Relaxed structures from a DFT study of interstitial H in amorphous In-Zn oxide (In:Zn = 2:1)

They can include metastable forms and reference structures, such as a clean host or a free molecule. Learned potentials proposed many of the starting structures, and made any amorphous part.

A periodic cell (HIn48O96Zn24, charge +1), relaxed in r2SCAN:
169
Lattice="13.0123 0 0 0 13.0123 0 0 0 13.0123" pbc="T T T"
O 10.863 6.734 0.467
O 3.728 1.385 0.591
In 2.875 12.361 0.654
In 9.215 2.783 0.914
O 2.736 7.923 0.932
In 4.206 9.383 0.867
O 7.765 11.106 0.934
Zn 5.805 4.851 0.977
O 0.966 5.541 1.092
O 7.215 6.229 1.123
Zn 7.328 0.091 1.216
Zn 9.705 11.013 1.206
Zn 1.219 9.283 1.397
O 0.232 12.084 1.388
O 0.951 2.283 1.532
In 12.183 0.993 1.561
In 7.461 8.945 1.627
O 11.205 2.894 1.659
O 4.019 5.514 1.676
O 2.731 10.559 1.822
In 12.979 4.067 2.226
O 10.463 12.656 2.164
O 8.195 1.396 2.331
In 11.194 7.515 2.345
O 10.837 9.786 2.263
O 5.664 12.652 2.296
O 5.642 3.183 2.362
O 8.679 4.043 2.543
In 4.577 1.34 2.568
In 2.24 6.716 2.629
O 0.378 7.93 2.556
O 5.453 9.15 2.569
O 2.77 0.15 2.728
O 8.928 7.821 2.804
In 12.069 11.433 2.989
In 8.007 5.953 3.094
O 11.511 5.395 3.243
Zn 5.934 11.056 3.236
Zn 7.304 2.78 3.346
Zn 10.451 3.75 3.421
Zn 9.416 0.557 3.62
In 4.428 4.447 3.561
O 7.712 10.236 3.616
O 12.617 0.56 3.732
In 1.549 1.499 3.838
In 2.685 11.421 3.845
O 6.155 5.61 4.008
O 0.801 10.538 3.995
O 0.431 3.26 4.081
O 2.596 5.299 4.101
In 9.72 9.491 4.084
O 3.675 2.423 4.203
Zn 4.557 8.707 4.264
O 2.687 7.986 4.355
O 11.253 8.047 4.44
O 10.165 2.236 4.602
In 0.464 8.388 4.621
O 4.439 10.677 4.667
O 11.205 11.013 4.858
O 8.905 5.627 5.014
O 7.047 2.626 5.229
Zn 0.957 4.614 5.239
O 8.59 12.603 5.153
Zn 11.87 1.56 5.359
Zn 7.501 10.872 5.427
O 1.821 12.949 5.397
In 11.013 6.222 5.47
O 0.156 6.487 5.649
O 5.111 7.569 5.824
In 0.107 11.535 5.795
O 5.506 0.173 5.853
In 3.28 6.436 5.88
In 4.918 2.29 5.966
In 8.997 3.652 5.982
In 6.546 5.813 6.04
O 9.071 9.814 6.042
O 4.682 4.582 6.216
O 10.963 4.367 6.392
O 0.516 9.402 6.424
In 7.467 0.802 6.518
Zn 4.856 11.527 6.47
In 10.031 11.76 6.546
O 0.191 2.292 6.682
O 1.988 5.002 6.778
O 11.769 12.956 6.761
O 6.592 10.502 7.096
In 1.549 0.793 7.392
O 8.883 2.156 7.39
O 7.66 4.68 7.379
O 10.839 7.409 7.438
O 3.275 2.026 7.516
Zn 0.868 6.51 7.533
O 7.41 7.394 7.464
O 2.599 7.567 7.636
In 9.14 8.572 7.636
In 5.597 8.69 7.553
Zn 12.05 8.968 7.576
Zn 3.257 3.985 7.73
O 4.068 10.271 7.748
O 1.069 11.604 7.705
O 5.994 1.947 7.779
In 12.076 3.535 7.873
In 2.063 9.67 7.856
O 8.572 12.541 7.947
O 11.006 10.495 8.029
Zn 7.274 3.122 8.547
O 13.009 5.203 8.733
In 12.207 12.012 8.813
Zn 9.537 1.302 8.947
In 4.579 1.069 9.03
O 0.107 8.066 8.987
In 7.437 11.167 9.047
In 7.79 5.991 9.097
O 5.24 7.481 9.168
O 0.475 0.744 9.252
O 3.156 12.565 9.286
O 3.116 4.939 9.422
O 8.611 9.414 9.409
O 9.793 5.589 9.519
In 11.534 6.671 9.496
O 11.028 2.891 9.571
In 3.254 7.117 9.673
O 5.895 12.531 9.661
O 10.761 0.151 9.929
O 6.567 4.462 9.903
O 2.637 9.315 9.942
In 4.16 10.902 10.007
O 8.035 2.05 10.09
O 5.983 9.956 10.366
Zn 1.651 12.641 10.4
In 1.161 4.777 10.534
O 0.234 11.119 10.475
In 12.245 1.615 10.693
O 4.351 2.228 10.694
In 4.659 4.326 10.846
Zn 10.446 4.298 10.822
In 0.699 8.904 10.844
Zn 7.128 0.592 10.862
O 7.798 6.931 10.977
O 11.2 8.285 11.019
In 6.029 7.922 11.122
O 8.213 11.611 11.067
O 12.129 5.372 11.213
O 1.66 6.834 11.162
O 0.655 2.919 11.3
In 9.45 9.592 11.294
Zn 7.6 3.517 11.366
O 4.508 6.477 11.535
In 9.829 12.858 11.804
H 11.18 7.871 11.911
O 2.813 4.205 12.079
O 1.6 0.145 12.23
In 6.389 11.089 12.248
O 9.157 4.304 12.319
Zn 5.193 1.803 12.416
O 10.609 11.005 12.41
O 4.122 11.053 12.383
O 6.236 0.177 12.526
O 11.76 0.603 12.473
O 5.986 3.622 12.501
In 12.709 11.542 12.482
O 8.694 1.272 12.664
In 2.043 2.314 12.718
O 0.402 9.563 12.746
In 8.818 6.463 12.771
Zn 12.504 5.959 12.947
In 2.922 6.103 12.889
O 6.022 9.017 12.94
O 8.788 8.603 12.978

A periodic cell (HIn48O96Zn24, charge +1), relaxed in HSE06:
169
Lattice="13.0123 0 0 0 13.0123 0 0 0 13.0123" pbc="T T T"
O 10.846 6.753 0.482
O 3.728 1.396 0.588
In 2.93 12.367 0.632
In 9.215 2.779 0.915
O 2.748 7.914 0.938
In 4.208 9.38 0.874
O 7.749 11.092 0.941
Zn 5.806 4.848 0.975
O 0.96 5.538 1.105
O 7.223 6.223 1.136
Zn 7.321 0.101 1.204
Zn 9.701 11.024 1.212
Zn 1.222 9.275 1.378
O 0.17 12.064 1.388
In 12.165 0.981 1.545
O 0.921 2.278 1.5
In 7.455 8.944 1.624
O 11.197 2.883 1.655
O 4.016 5.514 1.678
O 2.729 10.573 1.799
In 12.971 4.05 2.215
O 10.451 12.659 2.176
O 8.186 1.405 2.328
O 10.818 9.786 2.283
O 5.651 12.67 2.295
O 5.634 3.186 2.365
In 11.189 7.513 2.358
O 8.668 4.049 2.522
In 4.569 1.351 2.563
In 2.231 6.712 2.626
O 0.378 7.936 2.563
O 5.453 9.156 2.566
O 2.763 0.158 2.715
O 8.904 7.824 2.813
In 12.044 11.443 3.006
In 8.004 5.951 3.106
O 11.535 5.39 3.221
Zn 5.937 11.064 3.222
Zn 7.301 2.79 3.347
Zn 10.43 3.776 3.409
Zn 9.405 0.578 3.624
In 4.434 4.447 3.556
O 7.706 10.241 3.637
O 12.602 0.579 3.709
In 1.533 1.483 3.817
In 2.664 11.428 3.814
O 6.171 5.583 4.038
O 0.795 10.549 4.003
O 0.489 3.267 4.052
O 2.63 5.319 4.101
In 9.711 9.484 4.089
O 3.701 2.419 4.205
Zn 4.538 8.721 4.265
O 2.675 7.981 4.352
O 11.245 8.035 4.436
O 10.162 2.266 4.61
In 0.459 8.391 4.622
O 4.407 10.692 4.646
O 11.213 11.004 4.87
O 8.963 5.59 4.978
O 7.045 2.617 5.235
Zn 0.976 4.624 5.223
O 8.611 12.612 5.173
Zn 11.862 1.556 5.357
Zn 7.532 10.881 5.449
O 1.79 12.967 5.384
In 11.018 6.222 5.478
O 0.15 6.492 5.643
O 5.096 7.559 5.835
In 0.111 11.52 5.805
O 5.532 0.16 5.871
In 3.267 6.445 5.881
In 4.925 2.267 5.962
In 9.003 3.654 5.992
In 6.497 5.781 6.069
O 9.095 9.805 6.051
O 4.672 4.572 6.236
O 10.954 4.387 6.426
O 0.523 9.393 6.429
In 7.476 0.804 6.525
Zn 4.867 11.505 6.453
In 10.048 11.761 6.553
O 0.161 2.317 6.695
O 11.788 12.953 6.746
O 1.992 5.009 6.772
O 6.6 10.47 7.104
In 1.513 0.819 7.362
O 8.871 2.163 7.394
O 7.664 4.688 7.371
O 10.825 7.423 7.448
O 3.262 2.003 7.512
Zn 0.863 6.502 7.53
O 7.398 7.376 7.491
O 2.585 7.565 7.644
In 9.116 8.557 7.633
In 5.594 8.678 7.553
Zn 12.046 8.973 7.586
Zn 3.255 3.977 7.725
O 4.072 10.256 7.739
O 1.09 11.607 7.694
O 5.977 1.943 7.775
In 2.074 9.672 7.848
In 12.07 3.563 7.888
O 8.575 12.531 7.935
O 11.042 10.528 8.019
Zn 7.254 3.117 8.545
O -0.001 5.213 8.751
In 12.229 12.02 8.812
In 4.574 1.051 9.021
Zn 9.535 1.323 8.956
O 0.087 8.077 9.016
In 7.453 11.163 9.042
In 7.81 5.975 9.107
O 0.488 0.735 9.241
O 5.21 7.527 9.188
O 3.189 12.54 9.344
O 3.115 4.935 9.427
O 8.644 9.435 9.399
O 9.806 5.603 9.533
In 11.539 6.682 9.516
O 11.051 2.899 9.584
O 5.911 12.52 9.619
In 3.248 7.107 9.671
O 10.773 0.162 9.916
O 6.566 4.47 9.893
O 2.638 9.323 9.928
In 4.189 10.878 9.991
O 8.029 2.049 10.099
O 5.999 9.959 10.388
Zn 1.654 12.636 10.408
In 1.168 4.78 10.546
O 0.229 11.13 10.486
In 12.263 1.61 10.68
O 4.393 2.233 10.662
Zn 7.126 0.566 10.834
In 4.658 4.322 10.842
Zn 10.463 4.312 10.837
In 0.726 8.919 10.834
O 7.781 6.919 10.98
O 11.157 8.272 11.032
In 6.023 7.916 11.131
O 8.217 11.615 11.065
O 12.15 5.38 11.228
O 1.679 6.835 11.16
O 0.684 2.903 11.262
In 9.443 9.592 11.299
Zn 7.593 3.524 11.363
O 4.51 6.464 11.533
In 9.842 12.861 11.781
H 11.147 7.865 11.921
O 2.809 4.2 12.085
O 1.626 0.139 12.247
O 9.153 4.308 12.323
In 6.398 11.083 12.254
O 11.775 0.596 12.449
Zn 5.189 1.804 12.402
O 4.151 11.045 12.401
O 10.595 11.011 12.408
O 6.24 0.175 12.508
O 5.976 3.629 12.49
In 12.697 11.527 12.485
O 8.731 1.256 12.68
In 2.029 2.308 12.719
O 0.402 9.553 12.726
In 8.803 6.466 12.777
In 2.935 6.095 12.891
O 6.009 9.004 12.943
Zn 12.494 5.985 12.965
O 8.761 8.6 12.965

A periodic cell (HIn48O96Zn24, charge +1), relaxed in r2SCAN:
169
Lattice="13.0123 0 0 0 13.0123 0 0 0 13.0123" pbc="T T T"
O 8.847 8.599 0.016
O 3.747 1.371 0.58
O 10.776 6.494 0.666
In 2.886 12.353 0.66
In 9.241 2.915 0.934
In 4.222 9.387 0.859
O 7.782 11.105 0.936
Zn 5.755 4.911 0.994
O 2.756 7.928 0.953
O 0.912 5.604 1.052
O 7.199 6.24 1.157
Zn 9.723 10.919 1.169
Zn 1.237 9.28 1.424
O 0.243 12.092 1.405
Zn 7.27 13.009 1.358
In 12.176 0.987 1.527
O 0.931 2.29 1.484
O 11.209 2.897 1.676
O 3.974 5.494 1.68
In 7.45 8.939 1.651
O 2.761 10.566 1.835
O 10.44 12.634 2.113
O 8.238 1.423 2.184
In 12.974 4.097 2.173
O 10.845 9.755 2.274
O 5.643 3.168 2.368
In 11.193 7.482 2.399
O 5.637 12.649 2.384
In 4.543 1.354 2.576
O 8.694 4.047 2.615
In 2.237 6.707 2.631
O 0.373 7.925 2.566
O 5.444 9.146 2.582
O 2.748 0.165 2.728
O 8.897 7.834 2.844
In 12.056 11.433 2.975
In 7.996 5.959 3.124
Zn 7.311 2.746 3.323
O 11.527 5.377 3.333
Zn 5.888 11.027 3.297
Zn 10.498 3.734 3.484
Zn 9.418 0.553 3.576
In 4.42 4.434 3.57
O 7.698 10.257 3.624
O 12.577 0.573 3.712
In 1.513 1.505 3.832
In 2.669 11.433 3.851
O 0.437 3.284 4.034
O 6.135 5.606 4.008
O 0.789 10.538 3.971
O 2.594 5.297 4.106
In 9.708 9.49 4.097
O 3.662 2.426 4.217
Zn 4.537 8.7 4.272
O 2.686 7.974 4.357
O 11.238 8.047 4.47
O 10.127 2.205 4.612
In 0.467 8.373 4.622
O 4.408 10.67 4.7
O 11.182 11.025 4.839
O 8.859 5.646 5.056
O 8.564 12.623 5.132
O 7.043 2.592 5.211
Zn 0.936 4.631 5.219
Zn 11.84 1.527 5.361
Zn 7.48 10.866 5.446
O 1.788 12.954 5.384
In 10.999 6.219 5.504
O 0.146 6.488 5.663
O 5.135 7.567 5.821
In 0.096 11.511 5.787
O 5.47 0.172 5.894
In 3.296 6.419 5.88
In 4.904 2.298 5.98
In 8.953 3.648 5.992
In 6.559 5.843 6.035
O 9.05 9.822 6.051
O 4.683 4.576 6.22
O 10.924 4.341 6.39
O 0.522 9.414 6.392
In 7.436 0.789 6.531
Zn 4.828 11.522 6.514
In 10.011 11.768 6.521
O 0.162 2.287 6.661
O 11.753 12.944 6.748
O 1.972 4.997 6.768
O 6.581 10.499 7.124
In 1.514 0.784 7.381
O 8.805 2.178 7.442
O 7.633 4.697 7.385
O 10.826 7.404 7.447
O 3.24 2.028 7.517
Zn 0.898 6.518 7.539
O 7.433 7.446 7.492
O 2.695 7.555 7.622
In 5.568 8.684 7.565
Zn 12.066 8.94 7.551
Zn 3.236 3.991 7.731
In 9.173 8.633 7.69
O 1.057 11.59 7.695
O 5.973 1.959 7.808
O 4.04 10.257 7.773
In 12.058 3.526 7.868
In 2.022 9.619 7.897
O 8.556 12.534 7.942
O 10.994 10.464 7.978
Zn 7.24 3.151 8.568
O 12.995 5.187 8.723
O 0.263 8.052 8.834
In 12.19 11.981 8.79
Zn 9.525 1.313 8.948
In 4.519 1.074 9.024
In 7.789 6.036 9.085
In 7.456 11.137 9.074
O 0.442 0.724 9.234
O 5.249 7.493 9.202
O 3.133 12.55 9.293
O 3.086 4.944 9.422
O 9.778 5.579 9.5
In 11.55 6.657 9.478
O 8.686 9.431 9.513
O 10.993 2.867 9.565
O 5.843 12.517 9.598
In 3.242 7.135 9.696
O 10.741 0.132 9.885
O 6.494 4.527 9.862
O 2.622 9.303 9.984
In 4.152 10.882 10
O 8.021 2.115 10.221
O 6.004 9.975 10.384
O 0.199 11.098 10.45
Zn 1.611 12.605 10.376
In 1.129 4.752 10.538
Zn 7.03 0.567 10.737
In 12.216 1.591 10.687
O 4.386 2.219 10.714
Zn 10.424 4.302 10.808
In 0.58 8.853 10.826
In 4.592 4.334 10.85
O 11.467 8.224 10.867
O 7.81 6.914 11.014
O 8.132 11.822 11.029
In 6.04 7.928 11.142
O 0.684 2.851 11.238
O 12.112 5.295 11.21
O 1.615 6.81 11.159
In 9.756 9.272 11.303
Zn 7.493 3.78 11.356
H 8.81 1.907 11.543
O 4.479 6.497 11.555
In 9.883 12.693 11.746
O 2.777 4.199 12.086
O 1.626 0.105 12.218
In 6.435 11.126 12.248
O 9.103 4.344 12.311
O 11.797 0.496 12.439
O 9.221 1.542 12.383
Zn 5.242 1.828 12.447
O 10.648 10.887 12.388
O 4.203 11.096 12.411
O 5.931 3.694 12.514
In 12.775 11.522 12.486
O 6.408 0.291 12.582
In 2.05 2.281 12.69
O 0.532 9.602 12.741
In 8.826 6.476 12.833
In 2.861 6.113 12.884
Zn 12.426 6.093 12.869
O 6.054 9.028 12.954

A periodic cell (HIn48O96Zn24, charge +1), relaxed in HSE06:
169
Lattice="13.0123 0 0 0 13.0123 0 0 0 13.0123" pbc="T T T"
O 3.738 1.383 0.578
In 2.942 12.357 0.636
O 10.767 6.535 0.667
In 9.238 2.903 0.932
In 4.226 9.384 0.868
O 7.762 11.091 0.945
Zn 5.754 4.91 0.989
O 2.768 7.919 0.958
O 0.91 5.597 1.069
O 7.207 6.232 1.169
Zn 9.719 10.944 1.175
Zn 7.244 0.007 1.346
Zn 1.241 9.271 1.402
O 0.176 12.08 1.408
In 12.153 0.977 1.516
O 0.895 2.285 1.457
In 7.448 8.941 1.641
O 11.198 2.889 1.67
O 3.97 5.495 1.682
O 2.758 10.581 1.813
O 10.425 12.642 2.125
O 8.225 1.428 2.181
In 12.965 4.082 2.169
O 10.819 9.76 2.293
O 5.63 3.168 2.366
In 11.191 7.484 2.408
O 5.62 12.666 2.389
In 4.529 1.363 2.573
O 8.68 4.055 2.589
In 2.233 6.705 2.628
O 0.376 7.931 2.572
O 5.446 9.151 2.58
O 2.738 0.173 2.716
O 8.867 7.84 2.848
In 12.028 11.441 2.993
In 7.99 5.959 3.134
Zn 7.304 2.76 3.322
O 11.547 5.37 3.314
Zn 5.891 11.033 3.289
Zn 10.471 3.758 3.466
Zn 9.405 0.573 3.584
In 4.423 4.431 3.564
O 12.558 0.592 3.695
O 7.69 10.263 3.652
In 1.49 1.486 3.812
In 2.65 11.439 3.82
O 0.497 3.29 4.008
O 6.147 5.575 4.033
O 0.783 10.552 3.977
O 2.626 5.316 4.107
In 9.695 9.482 4.103
O 3.692 2.424 4.222
Zn 4.522 8.711 4.274
O 2.678 7.968 4.354
O 11.227 8.034 4.462
O 10.122 2.235 4.618
In 0.465 8.376 4.621
O 4.379 10.684 4.679
O 11.189 11.013 4.851
O 8.902 5.615 5.027
O 7.044 2.585 5.214
Zn 0.953 4.642 5.204
O 8.588 12.63 5.154
Zn 11.829 1.525 5.361
O 1.759 12.972 5.371
In 11 6.219 5.507
Zn 7.512 10.874 5.474
O 0.139 6.493 5.656
O 5.127 7.554 5.832
In 0.102 11.499 5.794
O 5.499 0.158 5.912
In 3.287 6.424 5.884
In 4.913 2.275 5.977
In 8.958 3.648 5.998
In 6.515 5.807 6.058
O 9.076 9.81 6.064
O 4.675 4.569 6.243
O 10.913 4.362 6.42
O 0.53 9.407 6.391
In 7.448 0.789 6.54
Zn 4.842 11.498 6.498
In 10.03 11.765 6.532
O 0.131 2.31 6.674
O 11.774 12.94 6.733
O 1.975 5.003 6.763
O 6.592 10.465 7.14
In 1.482 0.811 7.351
O 8.796 2.183 7.442
O 7.64 4.703 7.378
O 3.232 2.004 7.516
Zn 0.893 6.515 7.536
O 7.422 7.427 7.527
O 10.814 7.416 7.454
O 2.684 7.551 7.626
In 5.569 8.669 7.566
Zn 12.061 8.945 7.554
Zn 3.233 3.983 7.728
In 9.15 8.615 7.693
O 1.08 11.593 7.684
O 5.958 1.955 7.801
O 4.043 10.238 7.763
In 12.053 3.556 7.879
In 2.029 9.616 7.889
O 8.56 12.519 7.931
O 11.031 10.494 7.974
Zn 7.219 3.146 8.563
O 12.997 5.194 8.74
O 0.254 8.054 8.842
In 12.217 11.989 8.784
In 4.52 1.052 9.015
Zn 9.529 1.346 8.96
In 7.812 6.016 9.095
In 7.475 11.136 9.077
O 0.463 0.716 9.223
O 5.212 7.544 9.226
O 3.085 4.941 9.428
O 3.172 12.523 9.359
O 9.794 5.601 9.522
In 11.563 6.668 9.49
O 8.724 9.447 9.51
O 11.018 2.877 9.574
O 5.868 12.51 9.562
In 3.229 7.131 9.698
O 10.76 0.147 9.865
O 6.497 4.53 9.852
O 2.614 9.308 9.969
In 4.18 10.848 9.975
O 8.024 2.113 10.228
O 6.021 9.978 10.405
Zn 1.618 12.596 10.385
In 1.136 4.755 10.549
O 0.19 11.11 10.458
Zn 7.029 0.555 10.73
In 12.239 1.587 10.668
O 4.438 2.226 10.678
In 4.591 4.333 10.844
Zn 10.444 4.316 10.824
In 0.582 8.867 10.814
O 11.473 8.236 10.863
O 7.783 6.887 11.021
O 8.14 11.826 11.032
O 0.708 2.841 11.21
O 12.133 5.304 11.225
O 1.627 6.809 11.159
In 6.034 7.918 11.151
In 9.771 9.275 11.312
Zn 7.489 3.773 11.353
H 8.803 1.894 11.56
O 4.475 6.484 11.553
In 9.9 12.701 11.709
O 2.775 4.191 12.092
O 1.639 0.093 12.238
In 6.444 11.116 12.25
O 9.103 4.34 12.318
O 11.804 0.501 12.414
O 9.213 1.523 12.39
Zn 5.229 1.834 12.436
O 10.635 10.903 12.387
O 4.232 11.083 12.437
O 5.922 3.702 12.502
In 12.77 11.519 12.491
O 6.389 0.282 12.569
In 2.028 2.277 12.698
O 0.527 9.601 12.724
In 8.812 6.473 12.839
In 2.869 6.104 12.885
Zn 12.42 6.107 12.886
O 8.826 8.59 13.001
O 6.044 9.009 12.957

A periodic cell (HIn48O96Zn24, charge +1), relaxed in r2SCAN:
169
Lattice="13.0123 0 0 0 13.0123 0 0 0 13.0123" pbc="T T T"
O 3.735 1.407 0.636
O 10.785 6.514 0.669
In 2.977 12.362 0.671
In 4.24 9.362 0.83
In 9.21 2.768 0.875
O 2.754 7.927 0.923
O 7.758 11.093 0.945
Zn 5.778 4.897 0.985
O 0.933 5.571 1.085
O 7.18 6.307 1.065
Zn 9.703 11.011 1.206
Zn 7.254 0.037 1.281
Zn 1.258 9.293 1.413
O 0.23 12.114 1.437
In 12.194 1.021 1.555
O 0.964 2.325 1.588
O 11.202 2.927 1.642
In 7.466 8.94 1.593
O 4.003 5.517 1.69
O 2.782 10.554 1.819
In 12.975 4.098 2.248
O 10.458 12.68 2.163
O 8.17 1.389 2.277
O 10.841 9.819 2.293
O 5.6 12.634 2.345
O 5.605 3.202 2.408
O 8.598 4.079 2.447
In 11.191 7.575 2.359
In 4.558 1.356 2.617
In 2.257 6.714 2.613
O 0.389 7.944 2.561
O 5.472 9.147 2.552
O 2.764 0.131 2.77
O 8.917 7.878 2.82
In 7.982 6.012 3.02
In 12.064 11.479 3.026
Zn 7.297 2.777 3.306
Zn 10.357 3.903 3.308
O 11.556 5.419 3.314
Zn 5.928 11.031 3.262
Zn 9.388 0.569 3.6
In 4.443 4.486 3.624
O 12.609 0.643 3.736
O 7.708 10.291 3.661
In 2.707 11.377 3.842
In 1.574 1.477 3.889
O 6.132 5.79 3.905
O 0.806 10.563 3.999
O 2.525 5.27 4.064
In 9.705 9.533 4.108
O 3.616 2.401 4.237
O 0.363 3.235 4.188
Zn 4.6 8.671 4.261
O 2.73 7.944 4.36
O 10.047 2.35 4.464
O 11.249 8.087 4.451
In 0.495 8.376 4.607
O 4.448 10.649 4.695
O 11.213 11.07 4.891
Zn 11.886 2.065 5.009
O 8.839 5.662 4.961
O 7.034 2.608 5.198
Zn 0.905 4.74 5.181
O 8.61 12.655 5.179
In 10.97 6.281 5.476
Zn 7.5 10.907 5.473
O 1.8 12.933 5.5
O 0.136 6.509 5.682
In 0.12 11.502 5.848
O 5.48 0.189 5.925
In 8.918 3.657 5.905
O 4.743 4.607 5.925
In 6.624 5.921 5.938
In 3.342 6.37 5.887
O 5.16 7.591 5.855
In 4.89 2.343 5.981
O 9.072 9.859 6.066
O 10.913 4.371 6.254
O 0.542 9.377 6.382
In 7.462 0.834 6.535
Zn 4.867 11.504 6.498
In 10.041 11.788 6.576
O 1.991 4.941 6.748
O 12.66 2.167 6.865
O 11.828 12.809 6.978
H 12.278 1.261 7.105
O 6.605 10.538 7.152
O 7.621 4.714 7.312
O 8.924 2.209 7.394
O 10.827 7.394 7.446
O 7.513 7.466 7.491
Zn 12.102 8.9 7.541
In 1.826 0.433 7.588
O 3.256 1.992 7.553
Zn 0.902 6.462 7.554
O 2.703 7.468 7.632
In 5.651 8.693 7.597
In 9.23 8.707 7.736
O 5.986 2.014 7.767
O 4.056 10.238 7.77
O 1.091 11.423 7.786
Zn 2.929 3.831 7.899
In 2.058 9.506 7.893
In 11.655 3.698 7.995
O 10.971 10.369 8.031
O 8.569 12.575 7.971
Zn 7.275 3.183 8.528
O 12.977 5.151 8.734
O 0.297 8.029 8.851
In 12.196 11.867 8.894
Zn 9.476 1.264 8.99
In 7.889 5.989 9.037
In 4.671 1.093 9.083
In 7.461 11.196 9.117
O 5.271 7.45 9.18
O 3.148 12.615 9.241
O 0.519 0.649 9.251
O 9.909 5.406 9.337
O 3.073 4.919 9.46
In 11.563 6.687 9.508
O 8.665 9.478 9.538
O 10.935 2.814 9.707
In 3.275 7.116 9.716
O 5.847 12.503 9.714
O 10.771 0.096 9.927
O 6.587 4.527 9.895
O 7.945 2.065 10.043
O 2.648 9.278 9.993
In 4.168 10.876 9.96
O 6.003 9.935 10.341
O 0.265 11.093 10.538
Zn 1.678 12.594 10.472
In 1.121 4.756 10.58
In 12.277 1.55 10.661
O 4.365 2.251 10.722
O 11.448 8.298 10.821
In 4.672 4.347 10.856
Zn 10.442 4.3 10.892
O 7.944 6.946 10.919
In 0.601 8.845 10.854
Zn 7.187 0.619 10.985
In 6.121 7.893 11.093
O 8.151 11.795 11.079
O 12.114 5.348 11.237
O 1.644 6.806 11.175
O 0.673 2.862 11.292
Zn 7.589 3.533 11.34
In 9.748 9.363 11.315
O 4.529 6.479 11.545
In 9.869 12.818 11.817
O 2.811 4.195 12.103
In 6.417 11.09 12.214
O 1.657 0.13 12.281
O 9.121 4.318 12.313
O 4.165 11.05 12.37
O 10.629 10.966 12.423
O 11.803 0.572 12.475
O 8.754 1.329 12.542
Zn 5.204 1.841 12.46
O 5.992 3.655 12.517
In 12.738 11.517 12.545
O 6.207 0.194 12.604
In 2.042 2.315 12.756
In 8.85 6.453 12.788
O 0.431 9.556 12.781
In 2.909 6.099 12.889
Zn 12.449 6.062 12.936
O 6.062 9.004 12.902
O 8.867 8.582 13.002
